Relaxed surfaces of SrLaAlO4 (Cmcm)

Miller indices refer to the conventional cell with roughly a = 5.3 Å, b = 12.6 Å, c = 5.3 Å. A slab's termination, or an adsorbate's site, needn't be the most stable one. Unless it was free, the lattice is the bulk crystal's, which may come from another functional.

A (010) slab (4 Al, 4 La, 16 O and 4 Sr atoms), relaxed in r2SCAN:
28
Lattice="5.3114 0 0 0 5.3146 0 0 0 26.1258" pbc="T T F"
O 0 1.329 7.943
O 2.656 3.986 7.908
Sr 2.656 1.329 8.065
La 0 3.986 8.213
Al 2.656 3.986 9.844
Al 0 1.329 9.91
O 1.331 2.672 9.911
O 3.98 2.672 9.911
O 1.331 5.3 9.911
O 3.98 5.3 9.911
La 2.656 1.329 11.666
Sr 0 3.986 11.752
O 0 1.329 11.883
O 2.656 3.986 12.038
O 2.656 1.329 14.088
O 0 3.986 14.243
Sr 0 1.329 14.374
La 2.656 3.986 14.459
O 1.331 0.014 16.215
O 3.98 0.014 16.215
O 1.331 2.643 16.215
O 3.98 2.643 16.215
Al 0 3.986 16.216
Al 2.656 1.329 16.282
La 0 1.329 17.912
Sr 2.656 3.986 18.06
O 2.656 1.329 18.217
O 0 3.986 18.183
